Relaxed structures from a DFT study of ZnEt2 adsorbed on amorphous Al2O3 with 7.2 F per nm²

They can include metastable forms and reference structures, such as a clean host or a free molecule. Learned potentials proposed many of the starting structures, and made any amorphous part.

A slab (Al72C4F16H22O106Zn), relaxed in r2SCAN+rVV10 with the first 104 atoms held:
221
Lattice="14.9465 0 0 -0.4733 14.8365 0 0 0 35" pbc="T T F"
H 10.179 3.767 5
H 2.469 11.185 5
H 1.038 0.044 5.199
H 8.275 7.462 5.199
H 3.041 3.541 5.731
H 10.277 10.959 5.731
O 0.355 0.411 5.761
O 10.582 3.503 5.829
O 7.592 7.829 5.761
O 2.872 10.921 5.829
H 12.92 3.476 6.071
H 5.21 10.895 6.071
O 3.419 3.941 6.52
O 10.655 11.36 6.52
H 5.532 0.909 6.611
H 12.769 8.327 6.611
O 12.959 4.206 6.703
H 6.51 6.627 6.696
O 5.249 11.624 6.703
H 13.746 14.045 6.696
O 0.907 3.279 6.923
O 9.609 5.759 6.856
O 8.144 10.697 6.923
O 1.899 13.177 6.856
O 2.869 1.349 7.008
O 5.553 1.782 7.013
O 10.105 8.767 7.008
O 12.79 9.2 7.013
O 9.796 0.95 7.106
Al 0.861 1.464 7.097
Al 9.611 2.621 7.104
O 7.967 3.343 7.13
Al 11.228 4.802 7.081
O 2.086 8.368 7.106
Al 8.097 8.883 7.097
Al 1.901 10.039 7.104
O 0.257 10.761 7.13
Al 3.518 12.22 7.081
O 6.423 5.827 7.281
O 13.659 13.245 7.281
Al 8.091 5.105 7.485
Al 0.382 12.523 7.485
Al 4.02 2.601 7.626
O 11.853 6.381 7.639
Al 11.257 10.019 7.626
O 4.143 13.8 7.639
O 14.057 1.818 7.656
O 6.348 9.236 7.656
Al 2.06 4.405 7.78
Al 10.14 7.227 7.85
Al 9.296 11.824 7.78
Al 2.43 14.646 7.85
Al 14.329 3.701 7.858
Al 6.62 11.12 7.858
O 3.364 5.818 8.201
O 10.601 13.236 8.201
Al 6.812 2.434 8.336
O 10.482 3.667 8.326
Al 14.049 9.853 8.336
O 2.772 11.086 8.326
Al 10.332 0.011 8.432
O 1.192 0.202 8.424
Al 2.622 7.429 8.432
O 8.428 7.62 8.424
O 5.396 3.583 8.509
O 0.506 5.039 8.528
Al 5.085 5.312 8.5
O 12.633 11.001 8.509
O 7.743 12.458 8.528
Al 12.322 12.73 8.5
O 2.82 3.28 8.972
O 10.057 10.698 8.972
Al 12.64 7.015 9.114
Al 4.93 14.433 9.114
O 6.635 0.832 9.174
Al 13.199 1.683 9.16
O 8.344 5.219 9.245
O 13.872 8.251 9.174
Al 5.489 9.102 9.16
O 0.634 12.637 9.245
O 11.574 0.961 9.329
O 3.864 8.38 9.329
O 13.266 3.426 9.36
O 5.556 10.844 9.36
O 3.74 0.205 9.503
O 10.977 7.623 9.503
O 8.234 2.634 9.619
O 0.524 10.053 9.619
Al 7.493 6.851 9.739
O 1.411 7.275 9.674
Al -0.216 14.27 9.739
O 8.648 14.694 9.674
Al 9.451 3.925 9.782
Al 1.741 11.344 9.782
O 5.783 6.028 9.955
O 13.02 13.446 9.955
O 13.334 5.786 10.122
O 5.624 13.205 10.122
Al 0.323 5.853 10.183
Al 7.559 13.271 10.183
O 14.385 0.993 10.252
O 6.675 8.411 10.252
Al 7.978 1.094 10.604
Al 0.268 8.512 10.604
Al 2.642 3.562 10.68
Al 12.521 4.332 10.686
Al 9.865 10.999 10.689
Al 4.814 11.748 10.688
O 10.741 4.41 10.886
O 3.025 11.844 10.869
Al 2.883 0.301 11.039
Al 11.039 0.944 11.047
Al 10.111 7.74 11.043
Al 3.328 8.35 11.044
O 1.093 4.439 11.199
O 8.534 6.926 11.224
O 8.33 11.889 11.229
O 0.818 14.36 11.241
O 9.539 1.715 11.532
O 2.748 1.997 11.476
O 1.829 9.123 11.522
O 9.971 9.432 11.472
O -0.032 7.117 11.649
O 12.356 2.014 11.666
O 3.965 4.266 11.659
Al 5.172 5.696 11.688
O 4.638 9.398 11.655
O 11.205 11.702 11.662
Al 12.425 13.108 11.697
O 7.197 14.548 11.662
Al 13.988 1.243 11.909
Al 6.271 8.661 11.906
O 3.693 6.884 11.979
O 10.957 14.33 11.993
O 11.175 6.812 12.104
O 3.48 14.231 12.097
O 5.38 1.938 12.313
O 6.647 4.77 12.326
O 12.595 9.357 12.308
O 13.904 12.191 12.348
O 12.685 4.545 12.506
O 4.991 11.923 12.459
O 6.185 7.077 12.583
O 13.453 14.506 12.611
Al 10.837 5.011 12.694
Al 7.778 6.257 12.747
Al 3.216 12.419 12.699
Al 0.1 13.669 12.776
Al 3.747 2.822 12.925
Al 0.671 3.89 12.93
F 9.076 4.998 12.903
O 6.698 9.975 12.948
Al 10.942 10.252 12.948
F 1.42 12.454 12.912
O 14.404 2.565 12.972
Al 7.881 11.306 12.992
Al 6.387 3.205 13.062
Al 13.615 10.608 13.052
Al 4.877 0.438 13.185
Al 12.082 7.885 13.212
Al 9.399 2.15 13.274
Al 1.704 9.574 13.259
Al 4.809 10.292 13.329
Al 12.494 2.834 13.374
Al 0.204 7.068 13.39
Al 7.42 14.422 13.398
O 10.747 3.234 13.476
O 0.045 9.751 13.535
O 3.04 10.651 13.468
O 7.772 2.415 13.601
O 2.061 3.135 13.65
Al 3.447 7.187 13.726
O 9.3 10.574 13.685
Al 10.662 14.597 13.733
O 0.044 5.299 13.774
O 9.482 0.382 13.859
O 1.792 7.809 13.862
O 7.26 12.709 13.881
O 8.669 7.197 14.029
O 13.476 7.174 14.025
O 3.683 1.345 14.095
F 4.99 3.637 14.058
Al 13.144 5.406 14.115
F 4.439 8.583 14.149
O 10.891 8.79 14.083
F 12.237 11.055 14.063
O 1.005 14.623 14.109
O 5.78 14.654 14.083
F 12.14 1.171 14.172
O 11.318 5.751 14.366
O 3.637 13.139 14.366
Al 1.977 1.515 14.53
F 3.806 5.871 14.629
Al 5.471 12.89 14.645
Al 9.202 8.899 14.66
F 11.06 13.311 14.657
F 13.03 3.78 14.86
F 5.294 11.097 14.854
Al 9.785 6.27 15.137
Al 2.116 13.599 15.17
F 8.03 9.439 15.712
F 1.216 12.306 15.681
F 9.015 4.967 15.799
F 1.177 1.86 15.93
F 9.945 7.654 16.132
H 6.286 2.534 16.321
H 3.804 2.929 16.283
Zn 5.477 0.175 16.431
H 6.503 12.326 16.438
F 2.734 14.607 16.39
C 5.719 13.045 16.735
C 5.634 2.01 17.028
H 4.008 11.695 16.954
C 4.325 2.77 17.227
H 6.351 13.662 17.395
C 4.663 12.305 17.577
H 4.51 3.761 17.652
H 3.637 2.245 17.891
H 6.196 1.971 17.968
H 4.021 13.005 18.116
H 5.127 11.645 18.312

A slab (Al72C4F16H22O106Zn), relaxed in r2SCAN+rVV10 with the first 104 atoms held:
221
Lattice="14.9465 0 0 -0.4733 14.8365 0 0 0 35" pbc="T T F"
H 10.179 3.767 5
H 2.469 11.185 5
H 1.038 0.044 5.199
H 8.275 7.462 5.199
H 3.041 3.541 5.731
H 10.277 10.959 5.731
O 0.355 0.411 5.761
O 10.582 3.503 5.829
O 7.592 7.829 5.761
O 2.872 10.921 5.829
H 12.92 3.476 6.071
H 5.21 10.895 6.071
O 3.419 3.941 6.52
O 10.655 11.36 6.52
H 5.532 0.909 6.611
H 12.769 8.327 6.611
O 12.959 4.206 6.703
H 6.51 6.627 6.696
O 5.249 11.624 6.703
H 13.746 14.045 6.696
O 0.907 3.279 6.923
O 9.609 5.759 6.856
O 8.144 10.697 6.923
O 1.899 13.177 6.856
O 2.869 1.349 7.008
O 5.553 1.782 7.013
O 10.105 8.767 7.008
O 12.79 9.2 7.013
O 9.796 0.95 7.106
Al 0.861 1.464 7.097
Al 9.611 2.621 7.104
O 7.967 3.343 7.13
Al 11.228 4.802 7.081
O 2.086 8.368 7.106
Al 8.097 8.883 7.097
Al 1.901 10.039 7.104
O 0.257 10.761 7.13
Al 3.518 12.22 7.081
O 6.423 5.827 7.281
O 13.659 13.245 7.281
Al 8.091 5.105 7.485
Al 0.382 12.523 7.485
Al 4.02 2.601 7.626
O 11.853 6.381 7.639
Al 11.257 10.019 7.626
O 4.143 13.8 7.639
O 14.057 1.818 7.656
O 6.348 9.236 7.656
Al 2.06 4.405 7.78
Al 10.14 7.227 7.85
Al 9.296 11.824 7.78
Al 2.43 14.646 7.85
Al 14.329 3.701 7.858
Al 6.62 11.12 7.858
O 3.364 5.818 8.201
O 10.601 13.236 8.201
Al 6.812 2.434 8.336
O 10.482 3.667 8.326
Al 14.049 9.853 8.336
O 2.772 11.086 8.326
Al 10.332 0.011 8.432
O 1.192 0.202 8.424
Al 2.622 7.429 8.432
O 8.428 7.62 8.424
O 5.396 3.583 8.509
O 0.506 5.039 8.528
Al 5.085 5.312 8.5
O 12.633 11.001 8.509
O 7.743 12.458 8.528
Al 12.322 12.73 8.5
O 2.82 3.28 8.972
O 10.057 10.698 8.972
Al 12.64 7.015 9.114
Al 4.93 14.433 9.114
O 6.635 0.832 9.174
Al 13.199 1.683 9.16
O 8.344 5.219 9.245
O 13.872 8.251 9.174
Al 5.489 9.102 9.16
O 0.634 12.637 9.245
O 11.574 0.961 9.329
O 3.864 8.38 9.329
O 13.266 3.426 9.36
O 5.556 10.844 9.36
O 3.74 0.205 9.503
O 10.977 7.623 9.503
O 8.234 2.634 9.619
O 0.524 10.053 9.619
Al 7.493 6.851 9.739
O 1.411 7.275 9.674
Al -0.216 14.27 9.739
O 8.648 14.694 9.674
Al 9.451 3.925 9.782
Al 1.741 11.344 9.782
O 5.783 6.028 9.955
O 13.02 13.446 9.955
O 13.334 5.786 10.122
O 5.624 13.205 10.122
Al 0.323 5.853 10.183
Al 7.559 13.271 10.183
O 14.385 0.993 10.252
O 6.675 8.411 10.252
Al 7.978 1.094 10.604
Al 0.268 8.512 10.604
Al 2.642 3.561 10.68
Al 12.52 4.332 10.686
Al 9.864 11 10.689
Al 4.811 11.749 10.685
O 10.741 4.411 10.886
O 3.022 11.847 10.869
Al 2.883 0.299 11.039
Al 11.039 0.943 11.048
Al 10.111 7.741 11.043
Al 3.328 8.349 11.044
O 1.093 4.438 11.198
O 8.534 6.926 11.224
O 8.33 11.89 11.229
O 0.819 14.36 11.241
O 9.54 1.716 11.531
O 2.75 1.995 11.479
O 1.829 9.123 11.522
O 9.973 9.432 11.472
O -0.032 7.116 11.649
O 12.357 2.013 11.667
O 3.965 4.266 11.658
Al 5.173 5.697 11.687
O 4.638 9.395 11.656
O 11.206 11.702 11.662
Al 12.426 13.108 11.697
O 7.197 14.55 11.663
Al 13.988 1.242 11.909
Al 6.27 8.661 11.906
O 3.692 6.882 11.98
O 10.959 14.33 11.995
O 11.176 6.812 12.104
O 3.479 14.232 12.101
O 5.379 1.943 12.311
O 6.647 4.771 12.324
O 12.597 9.358 12.309
O 13.908 12.191 12.346
O 4.991 11.917 12.449
O 12.686 4.544 12.506
O 6.185 7.077 12.583
O 13.454 14.506 12.612
Al 10.837 5.011 12.694
Al 7.779 6.258 12.746
Al 3.226 12.419 12.703
Al 0.101 13.668 12.775
Al 3.751 2.824 12.924
Al 0.671 3.89 12.928
F 9.077 4.999 12.903
O 6.699 9.973 12.949
Al 10.942 10.254 12.948
F 1.426 12.462 12.923
O 14.406 2.563 12.974
Al 7.878 11.308 12.993
Al 6.389 3.208 13.06
Al 13.616 10.609 13.052
Al 4.883 0.439 13.179
Al 12.083 7.886 13.212
Al 9.398 2.15 13.274
Al 1.706 9.575 13.259
Al 4.812 10.297 13.329
Al 12.494 2.834 13.374
Al 0.206 7.068 13.39
Al 7.416 14.422 13.402
O 10.747 3.235 13.475
O 0.048 9.753 13.535
O 3.041 10.652 13.468
O 7.773 2.421 13.602
O 2.062 3.134 13.649
Al 3.448 7.188 13.727
O 9.299 10.575 13.684
Al 10.658 14.596 13.735
O 0.045 5.298 13.774
O 9.48 0.384 13.857
O 1.793 7.81 13.862
O 7.257 12.709 13.88
O 8.67 7.198 14.029
O 13.477 7.174 14.024
O 3.691 1.343 14.104
F 4.99 3.64 14.056
Al 13.144 5.406 14.114
F 4.439 8.584 14.15
O 10.892 8.792 14.083
F 12.238 11.059 14.062
O 1.006 14.628 14.111
O 5.778 14.662 14.081
F 12.14 1.17 14.173
O 11.319 5.75 14.366
O 3.642 13.138 14.377
Al 1.98 1.518 14.524
F 3.804 5.871 14.63
Al 9.203 8.9 14.66
Al 5.485 12.901 14.688
F 11.048 13.311 14.664
F 13.032 3.779 14.859
F 5.297 11.1 14.855
Al 9.786 6.27 15.136
Al 2.109 13.588 15.161
F 8.035 9.438 15.716
F 1.192 12.31 15.675
F 9.014 4.967 15.797
F 1.227 1.85 15.952
F 9.949 7.652 16.132
H 6.32 2.544 16.268
H 3.84 3.048 16.291
Zn 5.341 0.245 16.405
H 8.014 13.094 16.368
F 2.745 14.566 16.41
C 5.862 13.174 16.715
H 5.789 12.083 16.813
H 7.464 14.68 16.902
C 5.656 2.064 16.994
C 7.311 13.604 17.029
C 4.393 2.892 17.217
H 4.64 3.885 17.605
H 5.207 13.428 17.573
H 6.234 1.991 17.921
H 3.71 2.42 17.925
H 7.593 13.357 18.054

A slab (Al72C4F16H22O106Zn), relaxed in r2SCAN+rVV10 with the first 104 atoms held:
221
Lattice="14.9465 0 0 -0.4733 14.8365 0 0 0 35" pbc="T T F"
H 10.179 3.767 5
H 2.469 11.185 5
H 1.038 0.044 5.199
H 8.275 7.462 5.199
H 3.041 3.541 5.731
H 10.277 10.959 5.731
O 0.355 0.411 5.761
O 10.582 3.503 5.829
O 7.592 7.829 5.761
O 2.872 10.921 5.829
H 12.92 3.476 6.071
H 5.21 10.895 6.071
O 3.419 3.941 6.52
O 10.655 11.36 6.52
H 5.532 0.909 6.611
H 12.769 8.327 6.611
O 12.959 4.206 6.703
H 6.51 6.627 6.696
O 5.249 11.624 6.703
H 13.746 14.045 6.696
O 0.907 3.279 6.923
O 9.609 5.759 6.856
O 8.144 10.697 6.923
O 1.899 13.177 6.856
O 2.869 1.349 7.008
O 5.553 1.782 7.013
O 10.105 8.767 7.008
O 12.79 9.2 7.013
O 9.796 0.95 7.106
Al 0.861 1.464 7.097
Al 9.611 2.621 7.104
O 7.967 3.343 7.13
Al 11.228 4.802 7.081
O 2.086 8.368 7.106
Al 8.097 8.883 7.097
Al 1.901 10.039 7.104
O 0.257 10.761 7.13
Al 3.518 12.22 7.081
O 6.423 5.827 7.281
O 13.659 13.245 7.281
Al 8.091 5.105 7.485
Al 0.382 12.523 7.485
Al 4.02 2.601 7.626
O 11.853 6.381 7.639
Al 11.257 10.019 7.626
O 4.143 13.8 7.639
O 14.057 1.818 7.656
O 6.348 9.236 7.656
Al 2.06 4.405 7.78
Al 10.14 7.227 7.85
Al 9.296 11.824 7.78
Al 2.43 14.646 7.85
Al 14.329 3.701 7.858
Al 6.62 11.12 7.858
O 3.364 5.818 8.201
O 10.601 13.236 8.201
Al 6.812 2.434 8.336
O 10.482 3.667 8.326
Al 14.049 9.853 8.336
O 2.772 11.086 8.326
Al 10.332 0.011 8.432
O 1.192 0.202 8.424
Al 2.622 7.429 8.432
O 8.428 7.62 8.424
O 5.396 3.583 8.509
O 0.506 5.039 8.528
Al 5.085 5.312 8.5
O 12.633 11.001 8.509
O 7.743 12.458 8.528
Al 12.322 12.73 8.5
O 2.82 3.28 8.972
O 10.057 10.698 8.972
Al 12.64 7.015 9.114
Al 4.93 14.433 9.114
O 6.635 0.832 9.174
Al 13.199 1.683 9.16
O 8.344 5.219 9.245
O 13.872 8.251 9.174
Al 5.489 9.102 9.16
O 0.634 12.637 9.245
O 11.574 0.961 9.329
O 3.864 8.38 9.329
O 13.266 3.426 9.36
O 5.556 10.844 9.36
O 3.74 0.205 9.503
O 10.977 7.623 9.503
O 8.234 2.634 9.619
O 0.524 10.053 9.619
Al 7.493 6.851 9.739
O 1.411 7.275 9.674
Al -0.216 14.27 9.739
O 8.648 14.694 9.674
Al 9.451 3.925 9.782
Al 1.741 11.344 9.782
O 5.783 6.028 9.955
O 13.02 13.446 9.955
O 13.334 5.786 10.122
O 5.624 13.205 10.122
Al 0.323 5.853 10.183
Al 7.559 13.271 10.183
O 14.385 0.993 10.252
O 6.675 8.411 10.252
Al 7.978 1.094 10.604
Al 0.268 8.512 10.604
Al 2.641 3.56 10.681
Al 12.52 4.333 10.685
Al 9.864 10.999 10.689
Al 4.811 11.749 10.684
O 10.741 4.411 10.886
O 3.022 11.848 10.868
Al 2.884 0.3 11.041
Al 11.042 0.94 11.047
Al 10.11 7.74 11.043
Al 3.328 8.349 11.043
O 1.092 4.438 11.198
O 8.533 6.925 11.225
O 8.33 11.889 11.229
O 0.818 14.36 11.241
O 9.545 1.715 11.525
O 2.744 1.995 11.479
O 1.829 9.123 11.521
O 9.97 9.432 11.472
O -0.032 7.117 11.648
O 12.357 2.012 11.667
O 3.963 4.264 11.662
Al 5.17 5.697 11.688
O 4.638 9.395 11.656
O 11.205 11.701 11.662
Al 12.426 13.107 11.697
O 7.197 14.55 11.662
Al 13.988 1.242 11.909
Al 6.27 8.661 11.906
O 3.691 6.883 11.978
O 10.959 14.328 11.996
O 11.174 6.812 12.104
O 3.478 14.231 12.104
O 5.367 1.937 12.318
O 6.643 4.771 12.327
O 12.593 9.357 12.31
O 13.906 12.189 12.347
O 4.991 11.918 12.449
O 12.685 4.544 12.506
O 6.184 7.077 12.583
O 13.453 14.505 12.611
Al 10.836 5.012 12.693
Al 7.776 6.257 12.747
Al 3.226 12.421 12.701
Al 0.1 13.666 12.775
Al 3.743 2.818 12.929
Al 0.668 3.891 12.927
F 9.075 4.998 12.904
O 6.698 9.974 12.949
Al 10.94 10.254 12.948
F 1.427 12.462 12.916
O 14.404 2.562 12.976
Al 7.877 11.309 12.992
Al 6.38 3.204 13.056
Al 13.614 10.607 13.052
Al 4.875 0.434 13.196
Al 12.08 7.886 13.213
Al 9.401 2.148 13.265
Al 1.706 9.576 13.258
Al 4.811 10.297 13.328
Al 12.493 2.834 13.374
Al 0.204 7.072 13.39
Al 7.414 14.428 13.401
O 10.746 3.235 13.475
O 0.045 9.745 13.529
O 3.04 10.654 13.467
O 7.77 2.409 13.571
O 2.055 3.132 13.651
Al 3.448 7.189 13.726
O 9.298 10.576 13.685
Al 10.658 14.596 13.736
O 0.043 5.301 13.773
O 9.481 0.385 13.857
O 1.794 7.81 13.862
O 7.256 12.711 13.879
O 8.668 7.197 14.03
O 13.475 7.175 14.025
O 3.678 1.34 14.108
F 4.989 3.632 14.064
Al 13.144 5.407 14.114
F 4.438 8.585 14.148
O 10.889 8.791 14.084
F 12.237 11.058 14.063
O 0.998 14.623 14.116
O 5.78 14.664 14.09
F 12.139 1.17 14.173
O 11.318 5.751 14.365
O 3.643 13.142 14.379
Al 1.972 1.514 14.526
F 3.809 5.872 14.626
Al 9.199 8.9 14.659
Al 5.487 12.902 14.684
F 11.045 13.312 14.667
F 13.03 3.78 14.859
F 5.293 11.101 14.852
Al 9.786 6.27 15.137
Al 2.1 13.573 15.161
F 1.179 12.28 15.635
F 8.032 9.439 15.717
F 9.017 4.965 15.799
F 1.248 1.85 15.968
H 7.297 2.623 16.091
F 9.946 7.651 16.134
H 8.049 13.137 16.329
H 4.745 2.563 16.408
F 2.717 14.512 16.44
Zn 5.344 0.172 16.495
C 5.902 13.148 16.721
H 5.867 12.051 16.765
H 7.471 14.691 16.92
C 7.346 13.608 17.018
C 5.429 2.019 17.063
C 6.811 2.671 17.068
H 6.752 3.73 17.337
H 5.264 13.331 17.61
H 7.484 2.197 17.786
H 7.655 13.338 18.029
H 4.982 2.048 18.061

A slab (Al72C4F16H22O106Zn), relaxed in r2SCAN+rVV10 with the first 104 atoms held:
221
Lattice="14.9465 0 0 -0.4733 14.8365 0 0 0 35" pbc="T T F"
H 10.179 3.767 5
H 2.469 11.185 5
H 1.038 0.044 5.199
H 8.275 7.462 5.199
H 3.041 3.541 5.731
H 10.277 10.959 5.731
O 0.355 0.411 5.761
O 10.582 3.503 5.829
O 7.592 7.829 5.761
O 2.872 10.921 5.829
H 12.92 3.476 6.071
H 5.21 10.895 6.071
O 3.419 3.941 6.52
O 10.655 11.36 6.52
H 5.532 0.909 6.611
H 12.769 8.327 6.611
O 12.959 4.206 6.703
H 6.51 6.627 6.696
O 5.249 11.624 6.703
H 13.746 14.045 6.696
O 0.907 3.279 6.923
O 9.609 5.759 6.856
O 8.144 10.697 6.923
O 1.899 13.177 6.856
O 2.869 1.349 7.008
O 5.553 1.782 7.013
O 10.105 8.767 7.008
O 12.79 9.2 7.013
O 9.796 0.95 7.106
Al 0.861 1.464 7.097
Al 9.611 2.621 7.104
O 7.967 3.343 7.13
Al 11.228 4.802 7.081
O 2.086 8.368 7.106
Al 8.097 8.883 7.097
Al 1.901 10.039 7.104
O 0.257 10.761 7.13
Al 3.518 12.22 7.081
O 6.423 5.827 7.281
O 13.659 13.245 7.281
Al 8.091 5.105 7.485
Al 0.382 12.523 7.485
Al 4.02 2.601 7.626
O 11.853 6.381 7.639
Al 11.257 10.019 7.626
O 4.143 13.8 7.639
O 14.057 1.818 7.656
O 6.348 9.236 7.656
Al 2.06 4.405 7.78
Al 10.14 7.227 7.85
Al 9.296 11.824 7.78
Al 2.43 14.646 7.85
Al 14.329 3.701 7.858
Al 6.62 11.12 7.858
O 3.364 5.818 8.201
O 10.601 13.236 8.201
Al 6.812 2.434 8.336
O 10.482 3.667 8.326
Al 14.049 9.853 8.336
O 2.772 11.086 8.326
Al 10.332 0.011 8.432
O 1.192 0.202 8.424
Al 2.622 7.429 8.432
O 8.428 7.62 8.424
O 5.396 3.583 8.509
O 0.506 5.039 8.528
Al 5.085 5.312 8.5
O 12.633 11.001 8.509
O 7.743 12.458 8.528
Al 12.322 12.73 8.5
O 2.82 3.28 8.972
O 10.057 10.698 8.972
Al 12.64 7.015 9.114
Al 4.93 14.433 9.114
O 6.635 0.832 9.174
Al 13.199 1.683 9.16
O 8.344 5.219 9.245
O 13.872 8.251 9.174
Al 5.489 9.102 9.16
O 0.634 12.637 9.245
O 11.574 0.961 9.329
O 3.864 8.38 9.329
O 13.266 3.426 9.36
O 5.556 10.844 9.36
O 3.74 0.205 9.503
O 10.977 7.623 9.503
O 8.234 2.634 9.619
O 0.524 10.053 9.619
Al 7.493 6.851 9.739
O 1.411 7.275 9.674
Al -0.216 14.27 9.739
O 8.648 14.694 9.674
Al 9.451 3.925 9.782
Al 1.741 11.344 9.782
O 5.783 6.028 9.955
O 13.02 13.446 9.955
O 13.334 5.786 10.122
O 5.624 13.205 10.122
Al 0.323 5.853 10.183
Al 7.559 13.271 10.183
O 14.385 0.993 10.252
O 6.675 8.411 10.252
Al 7.978 1.094 10.604
Al 0.268 8.512 10.604
Al 2.639 3.566 10.682
Al 12.523 4.33 10.69
Al 9.873 10.994 10.685
Al 4.816 11.751 10.707
O 10.74 4.413 10.886
O 3.025 11.838 10.89
Al 11.031 0.943 11.044
Al 10.114 7.736 11.044
Al 3.319 8.356 11.04
Al 2.884 0.304 11.051
O 1.095 4.443 11.208
O 8.533 6.929 11.225
O 8.334 11.875 11.217
O 0.825 14.343 11.223
O 9.532 1.716 11.533
O 2.747 2.001 11.471
O 1.822 9.129 11.533
O 9.981 9.428 11.472
O 4.636 9.42 11.644
O 7.208 14.535 11.643
O 12.345 2.014 11.661
O 3.966 4.275 11.656
Al 5.173 5.694 11.684
O -0.031 7.119 11.65
O 11.206 11.697 11.662
Al 12.416 13.111 11.689
Al 13.981 1.249 11.905
Al 6.271 8.66 11.901
O 3.696 6.897 11.978
O 10.937 14.323 11.985
O 11.179 6.813 12.105
O 3.466 14.228 12.135
O 5.39 1.946 12.293
O 6.652 4.778 12.321
O 12.614 9.356 12.315
O 13.899 12.192 12.332
O 12.678 4.55 12.508
O 4.976 11.957 12.518
O 6.184 7.083 12.585
O 13.426 14.503 12.584
Al 10.839 5.01 12.695
Al 7.778 6.259 12.747
Al 3.183 12.427 12.727
Al 0.077 13.678 12.744
Al 3.729 2.825 12.934
F 9.079 5.003 12.91
O 6.687 9.986 12.934
Al 10.952 10.247 12.946
O 14.386 2.577 12.952
Al 0.686 3.862 12.958
Al 7.903 11.29 12.969
F 1.399 12.45 12.957
Al 6.386 3.21 13.051
Al 13.62 10.619 13.058
Al 4.886 0.469 13.191
Al 12.094 7.881 13.214
Al 9.396 2.153 13.275
Al 1.696 9.569 13.274
Al 4.797 10.275 13.317
Al 12.497 2.833 13.373
Al 0.21 7.032 13.388
Al 7.431 14.418 13.374
O 10.746 3.235 13.477
O 3.038 10.649 13.48
O 7.769 2.421 13.598
O 0.057 9.807 13.587
O 2.086 3.143 13.677
Al 3.441 7.182 13.723
O 9.307 10.559 13.684
Al 10.658 14.596 13.726
O 0.043 5.281 13.781
O 7.284 12.693 13.837
O 9.478 0.382 13.856
O 1.785 7.8 13.859
O 8.67 7.199 14.03
O 13.486 7.166 14.026
O 5.783 14.613 14.02
O 0.953 14.651 14.02
O 3.688 1.366 14.078
F 4.999 3.641 14.055
Al 13.146 5.397 14.12
F 4.443 8.584 14.134
O 10.902 8.787 14.084
F 12.234 11.062 14.062
F 12.135 1.167 14.166
O 11.319 5.754 14.369
Al 5.48 12.882 14.509
O 3.597 13.132 14.45
F 3.825 5.891 14.648
Al 1.996 1.493 14.66
Al 9.212 8.893 14.664
F 11.041 13.308 14.655
F 13.02 3.777 14.863
F 5.314 11.066 14.863
Al 9.789 6.271 15.136
Al 2.039 13.707 15.119
F 0.823 2.032 15.709
F 8.025 9.436 15.703
F 9.019 4.979 15.819
F 1.239 12.45 15.839
F 2.713 0.243 16.129
F 9.942 7.663 16.129
H 1.987 10.091 16.056
H 6.847 13.404 16.07
H 5.501 0.426 16.409
H 3.344 9.023 16.473
C 5.912 13.274 16.637
Zn 4.418 11.917 16.849
C 2.565 9.671 16.882
C 5.433 14.625 17.193
H 1.889 9.039 17.465
H 6.347 12.667 17.454
H 6.717 0.333 17.682
C 3.148 10.789 17.747
H 4.637 14.496 17.93
H 2.349 11.429 18.127
H 3.666 10.373 18.617
